Relaxed structures from a DFT study of interstitial Ta at the Frank partial of interstitial type in Si (Fd-3m)

They can include metastable forms and reference structures, such as a clean host or a free molecule. Learned potentials proposed many of the starting structures, and made any amorphous part.

The defect in the dipole's cell (Si624Ta, net moment 0.7 μB), relaxed in r2SCAN:
625
Lattice="20.0514 -20.3168 -0.0005 20.2121 20.3168 -0.0013 0 0 15.3992" pbc="T T T"
Si 25.363 -12.435 0.016
Si 25.372 -10.099 0.046
Si 18.653 -9.767 0.02
Si 14.157 -9.106 0.01
Si 20.898 -9.043 0.034
Si 14.156 -6.728 0.044
Si 25.616 6.808 0.037
Si 18.817 9.017 0.035
Si 21.065 9.768 0.014
Si 14.324 12.403 0.028
Si 16.601 12.968 -0.001
Si 27.662 -9.591 0.086
Si 27.648 -7.221 0.087
Si 20.908 -6.699 0.068
Si 29.934 -6.71 0.064
Si 23.182 -6.052 0.08
Si 16.391 -5.879 0.064
Si 29.941 -4.359 0.058
Si 23.21 -3.69 0.108
Si 16.401 -3.506 0.111
Si 25.486 -3.04 0.116
Si 11.806 -2.8 0.12
Si 18.68 -2.738 0.112
Si 21.106 2.744 0.117
Si 23.405 3.516 0.115
Si 16.488 3.596 0.129
Si 23.388 5.906 0.06
Si 16.527 5.972 0.091
Si 9.796 6.529 0.124
Si 18.808 6.663 0.07
Si 12.066 7.101 0.108
Si 12.059 9.476 0.084
Si 14.333 10.051 0.055
Si 25.389 -0.64 0.206
Si 18.733 -0.366 0.172
Si 21.01 0.369 0.157
Si 14.197 2.882 0.16
Si 28.172 3.175 0.166
Si 9.773 4.138 0.173
Si 27.688 -0.536 0.326
Si 14.191 0.467 0.272
Si 11.923 -0.295 0.426
Si 29.205 1.152 1.033
Si 8.27 -1.333 1.472
Si 5.98 -1.133 1.601
Si 5.932 1.126 1.662
Si 33.547 1.175 1.748
Si 22.028 18.349 1.744
Si 19.706 -19.15 1.766
Si 6.371 -4.745 1.847
Si 8.495 -3.621 1.846
Si 35.576 -1.887 1.815
Si 3.817 1.946 1.751
Si 37.773 1.985 1.751
Si 22.105 16.009 1.842
Si 19.874 19.156 1.771
Si 24.12 -16.075 1.879
Si 17.564 -15.99 1.858
Si 19.76 -15.212 1.869
Si 26.451 -13.28 1.943
Si 13.161 -13.053 1.896
Si 19.758 -12.884 1.906
Si 15.334 -12.15 1.907
Si 21.992 -12.175 1.922
Si 15.313 -9.807 1.937
Si 10.831 -9.509 1.901
Si 10.864 -7.143 1.894
Si 33.277 -4.697 1.921
Si 35.57 -4.214 1.881
Si 33.393 -1.084 1.866
Si 31.307 4.075 1.946
Si 6.369 4.716 1.904
Si 33.452 4.965 1.879
Si 28.882 7.327 1.899
Si 22.22 9.029 1.941
Si 28.898 9.684 1.895
Si 24.443 9.901 1.922
Si 17.699 12.156 1.92
Si 24.433 12.259 1.888
Si 19.933 12.884 1.898
Si 26.611 13.251 1.87
Si 19.909 15.217 1.861
Si 28.753 -10.489 2.018
Si 22.003 -9.847 1.958
Si 24.28 -9.252 1.976
Si 17.536 -8.991 1.951
Si 31.008 -7.576 2.012
Si 24.283 -6.902 2.003
Si 17.538 -6.636 1.987
Si 26.563 -6.324 2.022
Si 12.993 -6 1.975
Si 19.797 -5.886 1.999
Si 26.599 -3.945 2.032
Si 12.978 -3.573 2.037
Si 19.827 -3.523 2.034
Si 22.115 -2.819 2.038
Si 15.245 -2.728 2.045
Si 24.618 2.746 2.031
Si 19.936 3.523 2.033
Si 19.958 5.889 1.996
Si 26.776 6.115 1.978
Si 13.135 6.179 2.038
Si 22.224 6.663 1.977
Si 15.413 6.815 2.013
Si 8.709 7.454 2.035
Si 15.424 9.181 1.979
Si 17.698 9.816 1.956
Si 10.976 10.376 2.013
Si 13.235 13.275 1.951
Si 28.941 -3.602 2.072
Si 22.139 -0.43 2.086
Si 24.405 0.325 2.11
Si 17.596 0.421 2.108
Si 17.639 2.796 2.055
Si 10.81 3.137 2.133
Si 26.893 3.709 2.072
Si 13.095 3.777 2.075
Si 28.877 -1.303 2.191
Si 15.325 -0.338 2.169
Si 31.416 1.826 2.29
Si 10.875 0.706 2.428
Si 8.81 -0.07 3.335
Si 4.992 -1.916 3.549
Ta 29.804 0.518 3.603
Si 7.134 1.589 3.581
Si 34.671 1.979 3.62
Si 20.721 -18.348 3.698
Si 31.981 -1.368 3.731
Si 2.83 -1.161 3.658
Si 36.74 -1.136 3.68
Si 2.809 1.151 3.676
Si 36.807 1.182 3.683
Si 18.837 18.356 3.691
Si 20.831 -16.009 3.79
Si 23.051 -15.282 3.808
Si 16.507 -15.203 3.799
Si 23.083 -12.971 3.846
Si 16.46 -12.88 3.83
Si 18.668 -12.096 3.84
Si 11.997 -10.12 3.835
Si 7.573 -7.654 3.806
Si 9.713 -6.503 3.812
Si 5.163 -4.201 3.763
Si 9.724 -4.121 3.796
Si 32.218 -3.75 3.829
Si 7.454 3.867 3.826
Si 34.557 4.279 3.8
Si 30.053 6.829 3.847
Si 32.201 7.865 3.825
Si 27.752 10.307 3.83
Si 21.051 12.111 3.826
Si 23.261 12.927 3.81
Si 16.603 12.966 3.839
Si 23.209 15.249 3.771
Si 16.605 15.287 3.798
Si 18.827 16.011 3.78
Si 25.366 -12.431 3.871
Si 25.377 -10.094 3.903
Si 18.66 -9.76 3.875
Si 27.666 -9.585 3.943
Si 14.158 -9.1 3.867
Si 20.904 -9.037 3.889
Si 14.157 -6.724 3.9
Si 20.913 -6.694 3.922
Si 23.187 -6.048 3.933
Si 16.393 -5.876 3.918
Si 28.297 2.898 3.854
Si 23.405 3.514 3.932
Si 30.065 4.528 3.866
Si 23.388 5.907 3.901
Si 16.527 5.972 3.94
Si 18.808 6.663 3.918
Si 25.61 6.827 3.893
Si 18.817 9.017 3.882
Si 25.602 9.215 3.859
Si 12.059 9.477 3.94
Si 21.065 9.768 3.863
Si 14.334 10.047 3.902
Si 14.327 12.397 3.867
Si 27.657 -7.212 3.951
Si 29.944 -6.713 3.98
Si 29.977 -4.367 4.027
Si 23.213 -3.688 3.96
Si 16.402 -3.503 3.963
Si 25.495 -3.058 3.971
Si 11.805 -2.8 3.973
Si 18.682 -2.736 3.965
Si 18.738 -0.365 4.024
Si 21.018 0.371 4.012
Si 21.107 2.745 3.954
Si 14.196 2.881 4.009
Si 16.487 3.596 3.978
Si 9.772 4.137 4.024
Si 9.796 6.529 3.976
Si 12.066 7.102 3.96
Si 25.361 -0.676 4.053
Si 14.188 0.466 4.122
Si 27.602 -0.187 4.156
Si 11.92 -0.296 4.277
Si 8.265 -1.331 5.325
Si 31.479 1.591 5.287
Si 5.975 -1.132 5.453
Si 33.562 -1.097 5.474
Si 5.927 1.127 5.512
Si 33.708 1.175 5.527
Si 19.721 -19.15 5.629
Si 35.698 -1.916 5.594
Si 3.812 1.946 5.604
Si 37.795 1.989 5.625
Si 22.025 18.35 5.591
Si 19.869 19.154 5.611
Si 24.12 -16.076 5.73
Si 17.582 -15.985 5.717
Si 19.775 -15.204 5.725
Si 13.14 -13.109 5.743
Si 6.369 -4.741 5.7
Si 33.296 -4.707 5.726
Si 35.593 -4.232 5.724
Si 8.493 -3.618 5.698
Si 31.275 3.856 5.735
Si 33.385 4.896 5.73
Si 24.43 12.264 5.744
Si 19.935 12.882 5.747
Si 26.607 13.255 5.726
Si 19.912 15.215 5.707
Si 22.106 16.01 5.69
Si 26.453 -13.28 5.795
Si 19.771 -12.874 5.761
Si 15.315 -12.175 5.759
Si 22.005 -12.16 5.776
Si 15.305 -9.827 5.789
Si 22.021 -9.828 5.811
Si 10.824 -9.514 5.76
Si 24.298 -9.219 5.83
Si 17.53 -8.998 5.804
Si 10.862 -7.146 5.751
Si 17.537 -6.641 5.839
Si 12.99 -6.002 5.829
Si 24.604 2.729 5.835
Si 26.912 3.574 5.753
Si 6.368 4.715 5.755
Si 19.957 5.888 5.844
Si 26.787 6.039 5.79
Si 22.223 6.66 5.822
Si 28.85 7.324 5.773
Si 22.218 9.028 5.79
Si 15.426 9.18 5.827
Si 28.888 9.683 5.772
Si 17.7 9.815 5.804
Si 24.438 9.908 5.778
Si 17.7 12.155 5.765
Si 13.247 13.268 5.787
Si 28.757 -10.488 5.872
Si 31.023 -7.59 5.888
Si 24.315 -6.861 5.857
Si 26.599 -6.264 5.875
Si 19.798 -5.885 5.851
Si 26.64 -3.863 5.904
Si 12.976 -3.575 5.889
Si 19.83 -3.522 5.885
Si 28.939 -3.294 5.948
Si 22.12 -2.811 5.891
Si 15.242 -2.73 5.896
Si 22.156 -0.428 5.941
Si 17.64 2.795 5.902
Si 19.938 3.522 5.876
Si 13.096 3.775 5.925
Si 13.137 6.175 5.887
Si 15.415 6.814 5.862
Si 8.71 7.455 5.887
Si 10.983 10.365 5.879
Si 15.323 -0.339 6.018
Si 24.431 0.321 5.982
Si 17.593 0.42 5.956
Si 10.81 3.136 5.983
Si 28.919 -0.878 6.134
Si 10.872 0.706 6.28
Si 30.875 0.21 7.088
Si 8.806 -0.068 7.187
Si 4.984 -1.912 7.401
Si 7.128 1.589 7.433
Si 32.472 -1.532 7.469
Si 2.82 -1.161 7.511
Si 36.747 -1.138 7.52
Si 2.812 1.15 7.534
Si 36.791 1.178 7.545
Si 34.653 1.971 7.469
Si 18.843 18.357 7.54
Si 20.727 -18.349 7.563
Si 20.839 -16.009 7.644
Si 16.5 -15.206 7.647
Si 5.159 -4.197 7.614
Si 9.721 -4.12 7.648
Si 34.547 4.27 7.638
Si 16.62 15.277 7.646
Si 23.205 15.253 7.624
Si 18.835 16.012 7.629
Si 23.057 -15.279 7.66
Si 23.09 -12.967 7.697
Si 16.46 -12.884 7.678
Si 25.371 -12.422 7.72
Si 18.67 -12.091 7.689
Si 11.972 -10.184 7.681
Si 18.669 -9.752 7.724
Si 14.136 -9.135 7.715
Si 20.917 -9.017 7.738
Si 7.566 -7.649 7.664
Si 14.146 -6.748 7.749
Si 9.708 -6.503 7.664
Si 32.237 -3.849 7.659
Si 7.454 3.865 7.676
Si 30.006 4.249 7.663
Si 23.384 5.898 7.745
Si 30.007 6.634 7.669
Si 25.618 6.78 7.715
Si 32.149 7.774 7.664
Si 18.817 9.016 7.732
Si 25.605 9.186 7.698
Si 21.065 9.765 7.713
Si 14.338 10.045 7.75
Si 27.739 10.312 7.69
Si 21.049 12.11 7.677
Si 14.335 12.396 7.71
Si 23.257 12.932 7.663
Si 16.611 12.958 7.689
Si 25.386 -10.083 7.752
Si 27.673 -9.567 7.791
Si 27.668 -7.189 7.799
Si 20.938 -6.667 7.77
Si 29.941 -6.639 7.811
Si 23.218 -5.993 7.782
Si 16.383 -5.889 7.767
Si 29.948 -4.253 7.849
Si 23.264 -3.617 7.812
Si 16.396 -3.512 7.812
Si 25.554 -2.924 7.825
Si 11.803 -2.8 7.824
Si 18.676 -2.74 7.813
Si 21.107 2.742 7.796
Si 27.97 2.831 7.76
Si 23.407 3.508 7.765
Si 16.492 3.596 7.828
Si 16.529 5.972 7.79
Si 9.797 6.526 7.825
Si 18.81 6.662 7.768
Si 12.069 7.091 7.811
Si 12.067 9.46 7.792
Si 25.59 -0.499 7.911
Si 18.733 -0.368 7.87
Si 21.012 0.368 7.855
Si 14.199 2.88 7.859
Si 9.771 4.135 7.874
Si 27.877 0.266 7.975
Si 14.189 0.466 7.971
Si 11.921 -0.297 8.127
Si 8.258 -1.331 9.175
Si 31.336 1.4 9.169
Si 5.967 -1.131 9.306
Si 33.663 -1.088 9.418
Si 5.925 1.127 9.368
Si 33.626 1.18 9.351
Si 22.016 18.352 9.448
Si 19.708 -19.152 9.488
Si 8.489 -3.616 9.548
Si 35.772 -1.934 9.467
Si 3.809 1.944 9.463
Si 37.777 1.982 9.486
Si 22.104 16.013 9.543
Si 19.857 19.154 9.473
Si 24.121 -16.078 9.581
Si 17.577 -15.991 9.562
Si 19.77 -15.207 9.573
Si 26.454 -13.281 9.643
Si 13.106 -13.166 9.582
Si 19.771 -12.876 9.608
Si 15.289 -12.207 9.601
Si 22.004 -12.158 9.623
Si 15.292 -9.852 9.634
Si 10.82 -9.534 9.602
Si 17.52 -9.01 9.65
Si 10.861 -7.16 9.595
Si 6.363 -4.735 9.552
Si 33.315 -4.727 9.587
Si 35.607 -4.243 9.572
Si 31.218 3.702 9.559
Si 6.369 4.715 9.604
Si 33.336 4.825 9.561
Si 28.859 7.264 9.601
Si 22.218 9.022 9.641
Si 28.896 9.642 9.601
Si 24.441 9.893 9.619
Si 17.702 12.153 9.619
Si 24.429 12.255 9.589
Si 19.934 12.883 9.599
Si 13.254 13.253 9.636
Si 26.599 13.262 9.576
Si 19.912 15.217 9.561
Si 28.757 -10.488 9.716
Si 22.024 -9.825 9.658
Si 24.3 -9.211 9.676
Si 31.022 -7.58 9.704
Si 24.319 -6.85 9.703
Si 17.533 -6.651 9.686
Si 26.601 -6.247 9.72
Si 12.987 -6.011 9.676
Si 19.795 -5.887 9.697
Si 26.635 -3.839 9.741
Si 12.975 -3.58 9.737
Si 19.829 -3.524 9.731
Si 22.117 -2.804 9.736
Si 15.241 -2.732 9.744
Si 24.531 2.732 9.72
Si 19.95 3.52 9.729
Si 26.793 3.591 9.697
Si 19.96 5.887 9.695
Si 26.763 6.048 9.656
Si 13.14 6.17 9.738
Si 22.228 6.653 9.673
Si 15.416 6.814 9.712
Si 8.71 7.455 9.734
Si 15.428 9.181 9.678
Si 17.701 9.814 9.656
Si 10.981 10.372 9.71
Si 28.914 -3.209 9.775
Si 22.155 -0.425 9.776
Si 24.426 0.328 9.801
Si 17.594 0.419 9.805
Si 17.647 2.795 9.754
Si 10.812 3.135 9.832
Si 13.099 3.772 9.775
Si 15.323 -0.341 9.867
Si 28.837 -0.751 10.009
Si 10.876 0.705 10.127
Si 8.812 -0.07 11.033
Si 30.814 0.125 11.031
Si 4.974 -1.91 11.255
Si 32.46 -1.56 11.344
Si 7.138 1.589 11.281
Si 34.571 1.955 11.327
Si 20.708 -18.353 11.422
Si 2.808 -1.16 11.37
Si 36.744 -1.138 11.414
Si 2.798 1.15 11.391
Si 36.731 1.178 11.391
Si 18.842 18.359 11.415
Si 20.832 -16.013 11.493
Si 23.052 -15.282 11.507
Si 16.485 -15.217 11.486
Si 23.085 -12.972 11.544
Si 16.45 -12.894 11.519
Si 18.661 -12.099 11.533
Si 11.971 -10.192 11.525
Si 7.569 -7.658 11.499
Si 9.709 -6.505 11.506
Si 5.155 -4.193 11.466
Si 9.722 -4.122 11.493
Si 32.237 -3.874 11.511
Si 7.455 3.866 11.524
Si 29.997 4.21 11.503
Si 34.528 4.257 11.476
Si 30.014 6.608 11.51
Si 32.147 7.763 11.506
Si 25.603 9.193 11.548
Si 27.746 10.299 11.519
Si 21.048 12.111 11.529
Si 23.256 12.929 11.51
Si 16.61 12.958 11.543
Si 16.618 15.276 11.505
Si 23.203 15.251 11.474
Si 18.833 16.013 11.484
Si 25.367 -12.428 11.566
Si 25.38 -10.09 11.596
Si 18.662 -9.76 11.569
Si 27.668 -9.577 11.634
Si 14.134 -9.14 11.559
Si 20.91 -9.025 11.584
Si 27.658 -7.202 11.636
Si 14.146 -6.752 11.595
Si 20.929 -6.675 11.616
Si 29.935 -6.666 11.621
Si 23.207 -6.005 11.628
Si 16.383 -5.892 11.613
Si 29.945 -4.294 11.625
Si 27.947 2.806 11.646
Si 23.382 5.902 11.609
Si 16.529 5.973 11.641
Si 18.811 6.662 11.619
Si 25.612 6.793 11.585
Si 18.817 9.017 11.585
Si 12.065 9.465 11.63
Si 21.066 9.765 11.564
Si 14.337 10.044 11.601
Si 14.335 12.394 11.567
Si 23.246 -3.629 11.657
Si 16.397 -3.514 11.66
Si 25.529 -2.943 11.67
Si 11.804 -2.8 11.67
Si 18.677 -2.742 11.661
Si 18.736 -0.369 11.717
Si 21.016 0.366 11.702
Si 21.104 2.742 11.667
Si 14.201 2.88 11.709
Si 23.4 3.514 11.662
Si 16.493 3.596 11.677
Si 9.773 4.136 11.723
Si 9.797 6.527 11.673
Si 12.069 7.094 11.656
Si 25.503 -0.516 11.752
Si 27.746 0.228 11.843
Si 14.191 0.466 11.821
Si 11.923 -0.296 11.975
Si 8.268 -1.332 13.02
Si 31.264 1.398 13.064
Si 5.977 -1.132 13.15
Si 5.936 1.127 13.213
Si 33.556 1.178 13.235
Si 19.667 -19.151 13.341
Si 35.712 -1.923 13.346
Si 33.587 -1.088 13.327
Si 3.822 1.945 13.303
Si 37.722 1.975 13.342
Si 22.005 18.352 13.31
Si 19.842 19.154 13.348
Si 24.121 -16.076 13.429
Si 17.562 -15.997 13.407
Si 19.759 -15.215 13.418
Si 13.113 -13.154 13.426
Si 15.294 -12.203 13.445
Si 10.825 -9.524 13.444
Si 10.862 -7.153 13.438
Si 6.368 -4.74 13.395
Si 35.594 -4.239 13.426
Si 8.493 -3.619 13.395
Si 31.223 3.723 13.414
Si 33.34 4.835 13.399
Si 28.875 7.283 13.439
Si 28.897 9.654 13.438
Si 24.43 12.259 13.436
Si 26.605 13.256 13.417
Si 19.907 15.22 13.417
Si 22.101 16.012 13.395
Si 26.452 -13.281 13.49
Si 19.758 -12.886 13.454
Si 21.992 -12.172 13.47
Si 15.293 -9.848 13.48
Si 22.008 -9.842 13.505
Si 24.283 -9.239 13.521
Si 17.52 -9.011 13.496
Si 31.017 -7.59 13.536
Si 24.291 -6.885 13.548
Si 17.531 -6.651 13.533
Si 12.99 -6.006 13.521
Si 19.792 -5.892 13.545
Si 33.304 -4.728 13.45
Si 28.888 -3.383 13.545
Si 6.369 4.715 13.452
Si 19.958 5.887 13.548
Si 26.778 6.062 13.515
Si 22.224 6.659 13.53
Si 22.218 9.026 13.492
Si 15.425 9.184 13.531
Si 17.699 9.817 13.508
Si 24.44 9.901 13.469
Si 17.697 12.157 13.476
Si 19.931 12.885 13.452
Si 13.247 13.252 13.492
Si 28.754 -10.491 13.563
Si 26.57 -6.3 13.563
Si 26.594 -3.913 13.572
Si 12.977 -3.577 13.584
Si 19.824 -3.528 13.581
Si 22.112 -2.815 13.588
Si 15.243 -2.731 13.593
Si 22.138 -0.431 13.634
Si 24.574 2.729 13.606
Si 17.642 2.795 13.606
Si 19.94 3.522 13.587
Si 26.858 3.612 13.595
Si 13.098 3.776 13.624
Si 13.137 6.176 13.587
Si 15.415 6.816 13.563
Si 8.709 7.453 13.582
Si 10.979 10.365 13.55
Si 28.731 -1.02 13.695
Si 15.325 -0.34 13.716
Si 24.402 0.318 13.662
Si 17.596 0.419 13.654
Si 10.811 3.137 13.682
Si 10.877 0.706 13.977
Si 30.527 0.018 14.774
Si 8.813 -0.071 14.883
Si 4.993 -1.916 15.099
Si 7.139 1.59 15.131
Si 20.725 -18.351 15.247
Si 32.315 -1.513 15.244
Si 2.832 -1.161 15.21
Si 2.813 1.15 15.225
Si 34.501 1.971 15.208
Si 20.829 -16.012 15.339
Si 16.484 -15.216 15.333
Si 7.572 -7.655 15.345
Si 5.162 -4.201 15.313
Si 9.725 -4.121 15.342
Si 36.679 -1.136 15.296
Si 36.672 1.183 15.258
Si 34.522 4.276 15.326
Si 23.207 15.249 15.322
Si 18.82 16.018 15.338
Si 18.794 18.366 15.281
Si 23.049 -15.284 15.356
Si 23.08 -12.974 15.393
Si 16.445 -12.891 15.37
Si 18.656 -12.105 15.382
Si 11.998 -10.128 15.373
Si 9.713 -6.504 15.355
Si 32.217 -3.856 15.368
Si 7.455 3.867 15.374
Si 30.137 4.456 15.369
Si 30.09 6.778 15.362
Si 32.213 7.854 15.358
Si 25.605 9.203 15.395
Si 27.75 10.305 15.364
Si 21.05 12.111 15.377
Si 23.26 12.928 15.359
Si 16.603 15.289 15.365
